Relaxed structures from a DFT study of atomic Rh adsorbed on Rh(211)

They can include metastable forms and reference structures, such as a clean host or a free molecule. Learned potentials proposed many of the starting structures, and made any amorphous part.

A slab (Rh73), relaxed in rev-vdW-DF2 with the first 36 atoms held:
73
Lattice="10.4379 0 0 -2.0876 10.227 0 0 0 22.5" pbc="T T F"
Rh 9.394 0.852 6
Rh 7.307 2.557 6
Rh 5.219 4.261 6
Rh 3.131 5.966 6
Rh 1.044 7.67 6
Rh -1.044 9.375 6
Rh 3.479 0 6.778
Rh 1.392 1.704 6.778
Rh -0.696 3.409 6.778
Rh 7.654 5.114 6.778
Rh 5.567 6.818 6.778
Rh 3.479 8.523 6.778
Rh 5.915 0.852 7.556
Rh 3.827 2.557 7.556
Rh 1.74 4.261 7.556
Rh -0.348 5.966 7.556
Rh 8.002 7.67 7.556
Rh 5.915 9.375 7.556
Rh 0 0 8.334
Rh 8.35 1.704 8.334
Rh 6.263 3.409 8.334
Rh 4.175 5.114 8.334
Rh 2.088 6.818 8.334
Rh 0 8.523 8.334
Rh 2.436 0.852 9.112
Rh 0.348 2.557 9.112
Rh 8.698 4.261 9.112
Rh 6.611 5.966 9.112
Rh 4.523 7.67 9.112
Rh 2.436 9.375 9.112
Rh 6.959 0 9.89
Rh 4.871 1.704 9.89
Rh 2.783 3.409 9.89
Rh 0.696 5.114 9.89
Rh -1.392 6.818 9.89
Rh 6.959 8.523 9.89
Rh 9.383 0.839 10.647
Rh 7.296 2.539 10.659
Rh 5.206 4.25 10.656
Rh 3.124 5.957 10.656
Rh 1.035 7.655 10.656
Rh -1.059 9.361 10.659
Rh 1.372 1.68 11.4
Rh 9.722 3.385 11.4
Rh 7.634 5.09 11.405
Rh 5.548 6.796 11.4
Rh 3.461 8.5 11.4
Rh 1.373 10.202 11.405
Rh 5.908 0.848 12.178
Rh 3.82 2.558 12.18
Rh 1.731 4.251 12.18
Rh -0.346 5.959 12.18
Rh 8 7.663 12.178
Rh 5.909 9.368 12.17
Rh 8.328 1.732 13.021
Rh 6.256 3.403 13.026
Rh 4.177 5.113 13.043
Rh 2.087 6.82 13.043
Rh -0.005 8.515 13.026
Rh -2.056 10.21 13.021
Rh 2.444 0.84 13.713
Rh 0.335 2.541 13.75
Rh 8.685 4.267 13.713
Rh 6.601 5.967 13.702
Rh 4.517 7.663 13.7
Rh 2.439 9.366 13.702
Rh 4.84 1.663 14.418
Rh 2.749 3.362 14.415
Rh 0.657 5.07 14.415
Rh 9.011 6.779 14.418
Rh 6.944 8.502 14.437
Rh 4.854 10.209 14.437
Rh 9.323 0.765 15.139

A slab (Rh73), relaxed in rev-vdW-DF2 with the first 36 atoms held:
73
Lattice="10.4379 0 0 -2.0876 10.227 0 0 0 22.5" pbc="T T F"
Rh 9.394 0.852 6
Rh 7.307 2.557 6
Rh 5.219 4.261 6
Rh 3.131 5.966 6
Rh 1.044 7.67 6
Rh -1.044 9.375 6
Rh 3.479 0 6.778
Rh 1.392 1.704 6.778
Rh -0.696 3.409 6.778
Rh 7.654 5.114 6.778
Rh 5.567 6.818 6.778
Rh 3.479 8.523 6.778
Rh 5.915 0.852 7.556
Rh 3.827 2.557 7.556
Rh 1.74 4.261 7.556
Rh -0.348 5.966 7.556
Rh 8.002 7.67 7.556
Rh 5.915 9.375 7.556
Rh 0 0 8.334
Rh 8.35 1.704 8.334
Rh 6.263 3.409 8.334
Rh 4.175 5.114 8.334
Rh 2.088 6.818 8.334
Rh 0 8.523 8.334
Rh 2.436 0.852 9.112
Rh 0.348 2.557 9.112
Rh 8.698 4.261 9.112
Rh 6.611 5.966 9.112
Rh 4.523 7.67 9.112
Rh 2.436 9.375 9.112
Rh 6.959 0 9.89
Rh 4.871 1.704 9.89
Rh 2.783 3.409 9.89
Rh 0.696 5.114 9.89
Rh -1.392 6.818 9.89
Rh 6.959 8.523 9.89
Rh 3.131 5.945 10.634
Rh 1.025 7.664 10.634
Rh 9.384 0.842 10.66
Rh 7.299 2.546 10.659
Rh 5.211 4.248 10.656
Rh -1.054 9.363 10.659
Rh 1.371 1.681 11.406
Rh 9.721 3.385 11.403
Rh 7.634 5.09 11.405
Rh 5.545 6.795 11.416
Rh 3.467 8.508 11.386
Rh 1.372 10.202 11.413
Rh 5.905 0.836 12.187
Rh 3.83 2.551 12.179
Rh 1.74 4.242 12.171
Rh -0.368 5.965 12.172
Rh 7.996 7.672 12.181
Rh 5.899 9.361 12.19
Rh 2.077 6.799 12.863
Rh 8.349 1.703 13.048
Rh 6.265 3.4 13.042
Rh 4.184 5.098 13.033
Rh -0.013 8.527 13.04
Rh 8.34 10.225 13.042
Rh 2.416 0.852 13.706
Rh 0.348 2.578 13.713
Rh 8.716 4.267 13.714
Rh 6.609 5.95 13.706
Rh 4.491 7.641 13.761
Rh 2.41 9.356 13.751
Rh 4.831 1.655 14.415
Rh 2.761 3.377 14.427
Rh 0.74 5.172 14.428
Rh 9.017 6.79 14.43
Rh 6.913 8.473 14.418
Rh 4.833 10.183 14.431
Rh 2.279 7.189 15.238
